Relaxed crystal structures

GdRuSi2 (P21/m), relaxed in r2SCAN:
{"group": "P2_1/m", "cell": {"a": 4.438, "b": 4.013, "c": 8.187, "beta": 101.77}, "sites": [["Gd", "2e", 0.0831, 0.25, 0.2006], ["Ru", "2e", 0.3822, 0.25, 0.6139], ["Si", "2e", 0.4654, 0.25, 0.9091], ["Si", "2e", 0.8348, 0.25, 0.5094]]}

GdPd2Al (Pnma), relaxed in r2SCAN:
{"group": "Pnma", "cell": {"a": 7.385, "b": 6.992, "c": 5.772}, "sites": [["Gd", "4c", 0.0307, 0.25, 0.6531], ["Pd", "8d", 0.1795, 0.0514, 0.0881], ["Al", "4c", 0.3829, 0.25, 0.3479]]}

GdPdAl2 (Cmcm), relaxed in r2SCAN:
{"group": "Cmcm", "cell": {"a": 4.343, "b": 10.224, "c": 6.923}, "sites": [["Gd", "4c", 0, 0.4298, 0.25], ["Pd", "4c", 0, 0.7103, 0.25], ["Al", "8f", 0, 0.1447, 0.0544]]}

GdUPt2 (Amm2), relaxed in r2SCAN:
{"group": "Amm2", "cell": {"a": 4.432, "b": 3.803, "c": 10.767}, "sites": [["Gd", "2a", 0, 0, 0.138], ["Pt", "2a", 0, 0, 0.4046], ["U", "2b", 0.5, 0, 0.8649], ["Pt", "2b", 0.5, 0, 0.5903]]}

GdPaPt2 (Amm2), relaxed in r2SCAN:
{"group": "Amm2", "cell": {"a": 4.439, "b": 3.725, "c": 10.824}, "sites": [["Gd", "2a", 0, 0, 0.138], ["Pt", "2a", 0, 0, 0.402], ["Pa", "2b", 0.5, 0, 0.8644], ["Pt", "2b", 0.5, 0, 0.5895]]}

ThPtAl2 (Cmcm), no spin, relaxed in r2SCAN:
{"group": "Cmcm", "cell": {"a": 4.368, "b": 10.553, "c": 6.973}, "sites": [["Th", "4c", 0, 0.4304, 0.25], ["Pt", "4c", 0, 0.7139, 0.25], ["Al", "8f", 0, 0.1447, 0.056]]}

GdPaPt2 (P21/m), relaxed in r2SCAN:
{"group": "P2_1/m", "cell": {"a": 7.189, "b": 4.378, "c": 5.712, "beta": 91.44}, "sites": [["Gd", "2e", 0.1802, 0.25, 0.1464], ["Pa", "2e", 0.6841, 0.25, 0.3492], ["Pt", "2e", 0.0553, 0.25, 0.6527], ["Pt", "2e", 0.5427, 0.25, 0.8243]]}

GdPaPt2 (P21/m), relaxed in r2SCAN:
{"group": "P2_1/m", "cell": {"a": 7.603, "b": 4.348, "c": 5.815, "beta": 109.43}, "sites": [["Gd", "2e", 0.0651, 0.25, 0.2722], ["Pa", "2e", 0.5723, 0.25, 0.2765], ["Pt", "2e", 0.2208, 0.25, 0.8246], ["Pt", "2e", 0.686, 0.25, 0.7956]]}

GdPaPt2 (Pmmn), relaxed in r2SCAN:
{"group": "Pmmn", "origin": 2, "cell": {"a": 4.51, "b": 7.025, "c": 5.512}, "sites": [["Gd", "2a", 0.25, 0.25, 0.2025], ["Pa", "2b", 0.25, 0.75, 0.2427], ["Pt", "4e", 0.25, 0.0089, 0.6764]]}
